Relaxed structures from a DFT study of Y on C's site in C (Fd-3m)

They can include metastable forms and reference structures, such as a clean host or a free molecule. Learned potentials proposed many of the starting structures, and made any amorphous part.

A periodic cell (C255Y, net moment 1 μB), relaxed in DD-r2SCAN (17.3% exact exchange):
256
Lattice="-7.0916 7.0916 7.0916 7.0916 -7.0916 7.0916 7.0916 7.0916 -7.0916" pbc="T T T"
C 6.208 6.206 -6.201
C 7.093 5.318 -5.316
C 5.322 7.096 -5.316
C 6.207 4.433 -4.431
C 4.442 6.216 -4.433
C 7.09 3.545 -3.545
C 3.555 3.551 -3.548
C 5.321 5.32 -3.548
C 2.665 2.661 -2.657
C 4.434 4.427 -2.666
C 7.975 4.435 -2.658
C 6.204 6.204 -2.663
C 4.43 7.978 -2.663
C 2.661 9.748 -2.658
C 9.737 2.663 -2.65
C 3.55 1.768 -1.77
C 7.089 1.772 -1.772
C 5.318 3.53 -1.787
C 8.856 3.549 -1.767
C 3.536 5.31 -1.788
C 7.087 5.316 -1.776
C 5.312 7.086 -1.783
C 3.542 8.861 -1.776
C 1.775 10.63 -1.767
C 10.6 1.768 -1.735
C 2.678 0.882 -0.865
C 6.204 0.886 -0.886
C 9.73 0.891 -0.865
C 4.431 2.65 -0.891
C 0.884 2.657 -0.88
C 7.973 2.659 -0.882
C 2.65 4.424 -0.891
C 6.199 4.403 -0.912
C 4.414 6.188 -0.915
C 2.629 7.973 -0.912
C 0.885 9.747 -0.882
C 5.301 5.259 -0.054
C 3.485 7.075 -0.054
C 0.002 -0.003 0.007
C 3.556 -0.001 0.013
C 7.09 0.004 0.001
C 10.636 0.006 0.006
C 1.772 1.767 0.006
C 5.318 1.769 0.001
C 8.852 1.773 0.013
C -0.007 3.546 0.006
C 3.533 3.526 -0.007
C 7.086 3.54 -0.001
C 1.752 5.307 -0.007
C 1.766 8.86 -0.001
C -0.001 10.626 0.013
C 6.154 6.13 0.833
C 4.356 7.928 0.833
C 2.663 -0.889 0.892
C 6.206 -0.881 0.887
C 9.759 -0.874 0.888
C 0.885 0.883 0.89
C 4.436 0.883 0.893
C 7.972 0.89 0.893
C 11.524 0.89 0.89
C 2.649 2.647 0.888
C -0.891 2.659 0.89
C 6.202 2.654 0.887
C 9.745 2.661 0.892
C 0.873 4.423 0.888
C 4.408 4.395 0.875
C 7.972 4.433 0.89
C -0.891 6.21 0.893
C 2.621 6.182 0.875
C 0.88 7.976 0.887
C -0.884 9.746 0.893
C 2.659 9.746 0.89
C 0.887 11.519 0.892
C 4.982 6.756 1.508
C 3.545 -1.772 1.778
C 7.098 -1.76 1.77
C 10.659 -1.751 1.774
C 1.772 -0.002 1.776
C 5.32 0.001 1.776
C 8.865 0.006 1.774
C -0.006 1.768 1.775
C 3.543 1.767 1.774
C 7.088 1.772 1.776
C 10.636 1.775 1.776
C -1.776 3.546 1.776
C 1.75 3.524 1.774
C 5.31 3.533 1.77
C 8.863 3.545 1.778
C 3.474 5.248 1.774
C -0.007 5.317 1.774
C 7.076 5.307 1.782
C -1.773 7.094 1.776
C 1.759 7.084 1.77
C 3.533 8.85 1.782
C -0.002 8.862 1.776
C -1.768 10.639 1.774
C 1.771 10.637 1.778
C 4.346 6.12 2.648
C 2.644 -2.645 2.665
C 6.211 -2.648 2.663
C 9.789 -2.62 2.658
C 0.883 -0.884 2.662
C 4.432 -0.885 2.662
C 7.98 -0.879 2.659
C -0.888 0.886 2.66
C 2.658 0.883 2.66
C 6.204 0.886 2.66
C 9.75 0.89 2.66
C 0.874 2.648 2.659
C -2.658 2.657 2.662
C 4.429 2.652 2.659
C 7.976 2.658 2.662
C -0.891 4.432 2.66
C 2.619 4.393 2.658
C 6.197 4.421 2.663
C -2.659 6.206 2.662
C 0.878 6.203 2.659
C -0.888 7.978 2.66
C 2.647 7.971 2.663
C 0.884 9.75 2.662
C -2.653 9.754 2.659
C 3.517 -3.518 3.548
C 7.096 -3.529 3.548
C 1.764 -1.765 3.547
C 8.869 -1.763 3.543
C -0.002 0.001 3.545
C 3.545 0 3.546
C 7.088 0.003 3.544
C 10.637 0.003 3.544
C -1.773 1.772 3.545
C 1.771 1.77 3.544
C 5.32 1.77 3.544
C 8.863 1.773 3.546
C -3.539 3.538 3.547
C -0.004 3.545 3.544
C 3.539 3.535 3.543
C -1.774 5.319 3.546
C 1.761 5.313 3.543
C 5.312 5.302 3.548
C -0.004 7.094 3.544
C 3.528 7.086 3.548
C -1.771 8.862 3.544
C 5.317 -1.766 3.55
C 7.091 3.539 3.55
C -3.54 7.091 3.55
C 1.765 8.865 3.55
C 7.979 -2.652 4.434
C 4.428 -2.647 4.442
C 2.656 -0.884 4.434
C 6.203 -0.883 4.433
C 9.745 -0.884 4.426
C 0.887 0.886 4.429
C 4.438 0.887 4.426
C 7.97 0.886 4.426
C -0.888 2.661 4.429
C 2.663 2.657 4.426
C 6.205 2.656 4.433
C -2.658 4.43 4.434
C 0.883 4.437 4.426
C 4.43 4.425 4.434
C 7.981 4.419 4.442
C -4.42 6.202 4.442
C -0.887 6.212 4.426
C 2.651 6.204 4.434
C -2.657 7.977 4.433
C 0.882 7.979 4.433
C -0.888 9.744 4.426
C 6.188 -4.398 4.479
C 6.22 6.17 4.479
C 4.396 7.994 4.479
C 7.092 -5.317 5.334
C 8.86 -3.549 5.318
C 3.541 -1.766 5.324
C 7.086 -1.768 5.322
C 1.774 0.004 5.316
C 5.318 0.002 5.319
C 8.847 0 5.305
C 0.004 1.778 5.309
C 3.561 1.773 5.305
C 7.09 1.771 5.319
C -1.77 3.548 5.316
C 5.322 3.54 5.322
C 1.781 3.555 5.304
C -3.54 5.315 5.324
C -0.001 5.335 5.305
C 3.548 5.322 5.318
C -1.772 7.092 5.319
C 1.766 7.096 5.322
C 5.316 7.09 5.334
C 5.323 -3.509 5.357
C 7.085 5.282 5.357
C -5.283 7.097 5.357
C 6.204 -6.205 6.214
C 4.424 -4.425 6.221
C 2.654 -2.655 6.211
C 6.199 -2.639 6.227
C 0.883 -0.885 6.208
C 4.432 -0.882 6.21
C 7.967 -0.887 6.201
C -0.888 0.886 6.192
C 2.687 0.891 6.179
C 6.204 0.886 6.206
C -2.659 2.657 6.208
C 0.902 2.676 6.176
C 4.441 2.66 6.201
C -4.429 4.428 6.211
C 2.666 4.44 6.201
C 6.209 4.412 6.227
C -0.883 4.461 6.179
C -6.199 6.198 6.221
C -2.656 6.206 6.21
C 0.886 6.215 6.201
C 4.433 6.207 6.212
C 1.831 1.789 7.038
C 0.015 3.605 7.038
C 5.315 -5.316 7.099
C 3.54 -3.541 7.101
C 1.767 -1.768 7.098
C 5.317 -1.762 7.104
C -0.013 0.011 7.082
C 3.55 0.005 7.09
C 7.087 0 7.092
C -1.763 1.761 7.082
C 5.322 1.773 7.092
C -3.542 3.541 7.098
C 3.565 3.557 7.085
C -5.315 5.314 7.101
C -1.769 5.324 7.09
C 1.783 5.339 7.085
C 5.324 5.318 7.098
C 0.96 0.937 7.924
C -0.837 2.734 7.924
C 4.429 -2.655 7.984
C 2.658 -0.881 7.982
C 4.436 0.889 7.978
C 2.695 2.682 7.967
C -2.655 4.432 7.982
C 4.444 4.441 7.979
C 0.908 4.469 7.967
C 0.335 2.109 8.6
C 3.546 -1.772 8.87
C 1.783 0.015 8.873
C 3.558 1.78 8.862
C -1.759 3.557 8.873
C 1.843 3.617 8.865
Y -0.887 0.886 9.459
C 0.97 2.744 9.74
C 2.672 -2.673 9.757
C 0.91 -0.912 9.79
C 2.67 0.894 9.755
C -2.686 2.684 9.79
C 1.8 -1.801 10.64
C 1.789 1.778 10.64
C 0.159 -0.16 10.845
C -1.934 1.933 10.845
C 0.92 0.87 11.57

A periodic cell (C255Y, charge -1), relaxed in DD-r2SCAN (17.3% exact exchange):
256
Lattice="-7.0916 7.0916 7.0916 7.0916 -7.0916 7.0916 7.0916 7.0916 -7.0916" pbc="T T T"
C 8.015 6.152 -4.378
C 6.151 8.016 -4.378
C 5.322 5.323 -3.55
C 8.864 5.269 -3.496
C 5.268 8.865 -3.496
C 9.75 2.652 -2.653
C 4.437 4.438 -2.665
C 6.207 6.208 -2.658
C 7.983 4.405 -2.632
C 4.404 7.984 -2.632
C 7.093 1.772 -1.772
C 8.863 3.53 -1.757
C 5.33 3.552 -1.779
C 3.551 5.331 -1.779
C 7.095 5.317 -1.768
C 1.771 7.094 -1.772
C 5.315 7.096 -1.768
C 3.529 8.864 -1.757
C 6.207 0.888 -0.886
C 4.455 2.671 -0.898
C 7.979 2.652 -0.879
C 11.522 2.656 -0.883
C 6.211 4.438 -0.886
C 9.75 4.427 -0.879
C 2.67 4.456 -0.898
C 0.887 6.209 -0.886
C 4.437 6.212 -0.886
C 2.651 7.98 -0.879
C 4.425 9.751 -0.879
C 2.655 11.523 -0.883
C 2.026 2.027 -0.253
C 3.554 0.006 0.006
C 7.092 0.003 0.003
C 5.326 1.777 -0.003
C 8.862 1.77 0.003
C 12.4 1.767 0.006
C 7.093 3.546 0.001
C 10.631 3.548 0.005
C 0.005 3.555 0.006
C 3.594 3.595 0
C 1.776 5.327 -0.003
C 5.333 5.334 0.001
C 8.863 5.319 0.003
C 0.002 7.093 0.003
C 3.545 7.094 0.001
C 1.769 8.863 0.003
C 5.318 8.864 0.003
C 3.547 10.633 0.005
C 1.766 12.401 0.006
C 2.712 2.713 0.849
C 6.207 -0.887 0.889
Y 0.885 0.886 0.887
C 4.44 0.886 0.887
C 7.977 0.886 0.887
C 11.514 0.886 0.887
C 6.207 2.66 0.885
C 9.746 2.66 0.889
C 0.885 4.441 0.887
C 7.977 4.432 0.887
C 4.458 4.459 0.881
C -0.888 6.209 0.889
C 2.658 6.209 0.885
C 6.211 6.212 0.885
C 0.885 7.978 0.887
C 4.431 7.978 0.887
C 2.658 9.748 0.889
C 0.885 11.515 0.887
C 7.093 -1.773 1.773
C 5.326 -0.004 1.777
C 8.862 0.003 1.77
C 12.4 0.006 1.768
C 3.554 1.767 1.768
C 7.092 1.77 1.77
C 10.628 1.777 1.777
C 5.322 3.548 1.769
C 8.861 3.546 1.773
C 1.766 3.555 1.768
C -0.005 5.327 1.777
C 3.547 5.324 1.769
C 7.091 5.319 1.771
C -1.774 7.094 1.773
C 1.769 7.093 1.77
C 5.318 7.092 1.771
C 0.002 8.863 1.77
C 3.545 8.862 1.773
C 1.776 10.629 1.777
C 0.005 12.401 1.768
C 2.026 -0.254 2.027
C -0.255 2.027 2.027
C 9.75 -2.654 2.653
C 4.455 -0.898 2.672
C 7.979 -0.879 2.652
C 11.522 -0.883 2.657
C 2.712 0.849 2.713
C 6.207 0.885 2.66
C 9.746 0.888 2.66
C 0.847 2.713 2.713
C 4.432 2.656 2.657
C 7.975 2.652 2.653
C 11.499 2.671 2.672
C 2.655 4.433 2.657
C 6.204 4.427 2.653
C 9.743 4.438 2.66
C -0.899 4.456 2.672
C 0.884 6.209 2.66
C 4.425 6.205 2.653
C 7.975 6.205 2.656
C -0.88 7.98 2.652
C 2.651 7.976 2.652
C 6.204 7.976 2.656
C 0.887 9.748 2.66
C 4.437 9.744 2.66
C -0.885 11.523 2.657
C 2.67 11.5 2.672
C 8.863 -1.758 3.531
C 7.093 0.001 3.546
C 10.631 0.005 3.548
C 5.322 1.768 3.548
C 8.861 1.772 3.546
C 3.54 3.541 3.541
C 7.091 3.53 3.531
C 1.767 5.324 3.548
C 5.311 5.312 3.534
C 8.859 5.316 3.541
C 0 7.094 3.546
C 3.529 7.092 3.531
C 7.087 7.088 3.538
C -1.759 8.864 3.531
C 1.771 8.862 3.546
C 5.315 8.86 3.541
C 0.003 10.633 3.548
C 5.33 -1.78 3.553
C 0.005 0.006 3.556
C 3.594 0 3.595
C 1.766 1.767 3.556
C -0.001 3.595 3.595
C 10.624 3.552 3.553
C -1.781 5.331 3.553
C 3.551 10.625 3.553
C 4.437 -2.665 4.439
C 7.983 -2.632 4.405
C 6.211 -0.887 4.438
C 9.75 -0.879 4.427
C 0.885 0.886 4.442
C 7.977 0.886 4.433
C 2.655 2.656 4.433
C 6.204 2.652 4.427
C 9.743 2.659 4.438
C -2.667 4.438 4.439
C 4.425 4.426 4.427
C 7.971 4.405 4.405
C -0.888 6.212 4.438
C 2.651 6.205 4.427
C 6.192 6.193 4.409
C -2.633 7.984 4.405
C 0.885 7.978 4.433
C 4.404 7.972 4.405
C -0.88 9.751 4.427
C 2.67 -0.898 4.456
C 4.458 0.881 4.46
C -0.899 2.671 4.456
C 0.88 4.459 4.46
C 5.322 -3.551 5.324
C 8.864 -3.497 5.27
C 3.551 -1.78 5.332
C 7.095 -1.768 5.317
C 1.776 -0.004 5.328
C 5.333 0 5.334
C -0.005 1.777 5.328
C 3.547 1.768 5.324
C 7.091 1.77 5.319
C 1.767 3.548 5.324
C 5.311 3.533 5.313
C 8.859 3.541 5.317
C -1.781 3.552 5.332
C -3.552 5.323 5.324
C -0.001 5.334 5.334
C 3.532 5.312 5.313
C 7.09 5.269 5.27
C -1.769 7.096 5.317
C 1.769 7.092 5.319
C 5.268 7.091 5.27
C -3.498 8.865 5.27
C 3.54 8.86 5.317
C 8.015 -4.379 6.152
C 6.207 -2.659 6.209
C 0.887 -0.887 6.209
C 4.437 -0.887 6.213
C -0.888 0.888 6.209
C 2.658 0.885 6.209
C 6.211 0.884 6.213
C 0.884 2.66 6.209
C 4.425 2.652 6.205
C 7.975 2.656 6.205
C -0.888 4.438 6.213
C 2.651 4.427 6.205
C 6.192 4.409 6.194
C -2.66 6.208 6.209
C 0.883 6.212 6.213
C 4.407 6.193 6.194
C 7.939 6.152 6.152
C 6.151 7.94 6.152
C -4.38 8.016 6.152
C 2.655 7.976 6.205
C 6.837 6.838 6.838
C 5.315 -1.768 7.097
C 0.002 0.003 7.094
C 3.545 0.001 7.095
C 1.769 1.77 7.094
C 5.318 1.77 7.093
C 0 3.546 7.095
C 3.529 3.53 7.092
C 7.087 3.537 7.088
C -1.769 5.317 7.097
C 1.769 5.319 7.093
C 5.268 5.269 7.092
C 3.536 7.088 7.088
C 6.151 6.152 7.941
C 6.151 -4.379 8.016
C 4.404 -2.632 7.984
C 2.651 -0.879 7.98
C 0.885 0.886 7.978
C 4.431 0.886 7.978
C -0.88 2.652 7.98
C 2.651 2.652 7.977
C 6.204 2.656 7.977
C -2.633 4.405 7.984
C 0.885 4.432 7.978
C 4.404 4.405 7.973
C -4.38 6.152 8.016
C 2.655 6.205 7.977
C 5.268 -3.497 8.865
C 3.529 -1.758 8.865
C 1.769 0.003 8.863
C 0.002 1.77 8.863
C 3.545 1.772 8.862
C -1.759 3.53 8.865
C 1.771 3.546 8.862
C 5.315 3.541 8.86
C -3.498 5.269 8.865
C 3.54 5.316 8.86
C 2.658 0.888 9.748
C 0.887 2.66 9.748
C 4.437 2.659 9.744
C 4.425 -0.879 9.752
C -0.88 4.427 9.752
C 3.547 0.005 10.633
C 1.776 1.777 10.629
C 0.003 3.548 10.633
C 3.551 3.552 10.625
C 2.655 -0.883 11.524
C 0.885 0.886 11.515
C -0.885 2.656 11.524
C 2.67 2.671 11.501
C 1.766 0.006 12.401
C 0.005 1.767 12.401

A periodic cell (C255Y, charge +1), relaxed in r2SCAN:
256
Lattice="-7.1201 7.1201 7.1201 7.1201 -7.1201 7.1201 7.1201 7.1201 -7.1201" pbc="T T T"
C 7.121 7.117 -7.112
C 6.224 6.227 -6.224
C 7.109 5.345 -5.34
C 5.338 7.119 -5.336
C 9.729 4.506 -4.473
C 7.994 6.243 -4.451
C 6.225 4.45 -4.45
C 4.45 6.23 -4.448
C 3.565 3.56 -3.558
C 10.606 3.61 -3.601
C 5.339 5.34 -3.56
C 8.873 5.364 -3.563
C 3.566 7.126 -3.56
C 7.113 7.126 -3.56
C 3.564 10.675 -3.563
C 2.684 2.673 -2.663
C 4.454 4.45 -2.67
C 8.003 4.451 -2.674
C 2.685 6.243 -2.669
C 6.229 6.23 -2.672
C 4.452 8.012 -2.673
C 3.568 1.781 -1.777
C 1.82 3.573 -1.756
C 5.343 3.555 -1.784
C 8.898 3.558 -1.784
C 3.57 5.345 -1.779
C 7.119 5.336 -1.784
C 1.785 7.127 -1.782
C 5.341 7.119 -1.783
C 3.557 8.901 -1.788
C 2.68 0.893 -0.886
C 6.229 0.89 -0.89
C 9.762 0.887 -0.862
C 13.352 0.886 -0.87
C 4.456 2.669 -0.888
C 8.008 2.665 -0.89
C 6.23 4.439 -0.9
C 9.794 4.444 -0.894
C 2.691 4.458 -0.877
C 0.9 6.247 -0.879
C 4.455 6.227 -0.895
C 8.013 6.225 -0.897
C 2.665 8.013 -0.9
C 6.231 8.006 -0.898
C 4.442 9.793 -0.905
C 2.657 11.579 -0.912
C 0.961 2.677 -0.818
C 3.562 0.007 -0.005
C 7.117 -0.001 0.002
C 10.676 -0.009 0.013
C 1.816 1.78 0.036
C 5.343 1.78 0.001
C 8.886 1.775 0.013
C 0.023 3.573 0.04
C 3.573 3.559 0.009
C 7.121 3.555 -0.004
C 1.788 5.345 0.009
C 5.345 5.32 -0.018
C 8.903 5.335 -0.003
C -0.003 7.127 0.005
C 3.558 7.117 -0.008
C 7.123 7.111 -0.013
C 1.743 8.9 -0.036
C 5.332 8.896 -0.014
C 3.535 10.693 -0.04
C 1.771 12.465 -0.008
C 2.598 9.797 0.819
C 2.659 -0.873 0.88
C 6.226 -0.886 0.888
C 9.786 -0.895 0.897
C 0.894 0.893 0.901
C 4.452 0.893 0.891
C 8.002 0.889 0.898
C 11.568 0.886 0.898
C -0.884 2.673 0.905
C 2.69 2.67 0.911
C 6.232 2.667 0.89
C 9.79 2.665 0.892
C 4.456 4.444 0.89
C 8.014 4.441 0.886
C 0.902 4.458 0.912
C -0.89 6.243 0.905
C 2.673 6.23 0.894
C 6.226 6.194 0.855
C 0.879 8.013 0.886
C 4.447 8.006 0.87
C 0.867 11.579 0.877
C 5.354 7.074 1.748
C 3.478 8.899 1.699
C 7.119 -1.78 1.78
C 10.68 -1.784 1.784
C 3.541 -1.748 1.762
C 1.774 0.007 1.783
C 5.34 0.005 1.779
C 8.898 -0.001 1.782
C 0.002 1.781 1.788
C 3.569 1.781 1.79
C 7.117 1.778 1.783
C 10.68 1.778 1.782
C -1.779 3.56 1.786
C 1.788 3.559 1.793
C 5.343 3.556 1.781
C 8.904 3.555 1.778
C 0 5.345 1.791
C 3.561 5.333 1.782
C 7.126 5.324 1.773
C -1.781 7.126 1.787
C 1.772 7.117 1.779
C -0.009 8.901 1.778
C -1.784 10.675 1.785
C 1.739 10.693 1.756
C 4.093 10.066 2.314
C 6.379 7.814 2.521
C 6.218 -2.654 2.682
C 9.796 -2.669 2.674
C 4.444 -0.877 2.665
C 8.012 -0.886 2.674
C -0.893 0.892 2.673
C 2.67 0.893 2.673
C 6.229 0.892 2.671
C 9.79 0.89 2.671
C -2.669 2.667 2.672
C 0.891 2.669 2.677
C 4.454 2.668 2.675
C 8.01 2.667 2.668
C -0.891 4.45 2.675
C 2.669 4.444 2.677
C 6.232 4.443 2.668
C 9.8 4.439 2.669
C -2.669 6.23 2.671
C 0.884 6.227 2.676
C 4.448 6.214 2.669
C 8.044 6.194 2.673
C -0.894 8.012 2.673
C 2.649 8.006 2.668
C -2.669 9.787 2.672
C 0.875 9.793 2.663
C 7.152 7.074 3.546
C 7.193 -3.51 3.602
C 5.339 -1.763 3.56
C 8.926 -1.756 3.563
C 3.558 0.005 3.56
C 7.121 0.005 3.56
C -1.781 1.78 3.56
C 1.78 1.78 3.564
C 5.339 1.78 3.56
C 8.899 1.78 3.557
C -0.005 3.555 3.564
C 3.56 3.556 3.564
C 7.119 3.556 3.556
C -1.781 5.34 3.56
C 1.761 5.32 3.565
C 5.339 5.331 3.56
C 8.918 5.32 3.555
C -3.557 7.119 3.559
C -0.004 7.119 3.561
C 3.527 7.074 3.575
C -1.781 8.9 3.56
C 1.766 8.896 3.553
C -0.007 10.68 3.558
C 4.461 -2.654 4.438
C 2.667 -0.886 4.446
C 0.889 0.89 4.45
C 4.45 0.892 4.449
C 8.009 0.893 4.447
C -0.893 2.667 4.449
C 6.225 2.668 4.446
C 9.788 2.669 4.444
C -2.671 4.45 4.446
C 8.01 4.444 4.444
C -4.445 6.227 4.445
C -0.892 6.23 4.45
C 2.635 6.194 4.447
C -2.668 8.012 4.448
C -0.892 9.787 4.448
C 2.654 9.78 4.437
C 8.07 -2.614 4.474
C 6.235 -0.877 4.456
C 2.669 2.667 4.452
C 0.879 4.439 4.451
C 4.447 4.443 4.453
C 6.231 6.214 4.452
C 0.882 8.006 4.452
C 4.3 7.814 4.6
C 6.586 -4.174 4.807
C 3.56 -1.78 5.34
C 1.781 -0.001 5.338
C 5.339 0.005 5.342
C -0.001 1.778 5.339
C 3.562 1.778 5.338
C 7.11 1.781 5.33
C -1.783 3.56 5.334
C 1.775 3.555 5.342
C 5.336 3.556 5.34
C 8.89 3.559 5.327
C -3.561 5.345 5.33
C -0.004 5.336 5.339
C 3.553 5.324 5.347
C 7.118 5.333 5.338
C -5.333 7.117 5.342
C -1.78 7.126 5.334
C 1.767 7.111 5.344
C -0.002 8.898 5.339
C 7.201 -5.341 5.422
C 5.381 -3.51 5.414
C 7.138 -1.748 5.359
C 5.325 7.074 5.373
C 3.535 8.863 5.365
C 4.462 -4.46 6.246
C 4.453 -0.886 6.233
C 2.677 0.889 6.223
C 6.227 0.893 6.23
C 0.889 2.665 6.228
C 4.447 2.667 6.231
C 7.989 2.67 6.21
C 2.665 4.441 6.235
C 6.223 4.444 6.23
C -0.895 4.451 6.224
C -2.672 6.243 6.215
C 0.882 6.225 6.234
C 8.006 6.23 6.227
C 6.253 -2.614 6.291
C 4.453 6.194 6.265
C 5.346 -5.344 7.134
C 3.563 -3.562 7.122
C 5.342 -1.756 7.147
C 3.562 -0.001 7.118
C 1.793 1.775 7.107
C 5.336 1.78 7.12
C -0.004 3.558 7.119
C 3.558 3.555 7.125
C 7.106 3.559 7.111
C 1.776 5.335 7.124
C 5.334 5.32 7.139
C -1.783 5.364 7.093
C -2.694 4.506 7.95
C 4.453 -2.669 8.016
C 2.676 -0.895 8.007
C 0.917 0.887 7.983
C 4.45 0.89 8.011
C -0.903 2.66 7.995
C 2.671 2.665 8.011
C 6.223 2.669 8.009
C 0.885 4.444 8.014
C 4.449 4.439 8.021
C -1.822 3.61 8.826
C 3.563 -1.784 8.901
C 1.792 -0.009 8.897
C 0.024 1.743 8.875
C 3.561 1.778 8.901
C 1.781 3.558 8.904
C 2.677 0.886 9.789
C 0.905 2.66 9.803
C 1.793 1.776 10.687
Y -1.781 2.097 10.68
C 0.91 0.886 11.573
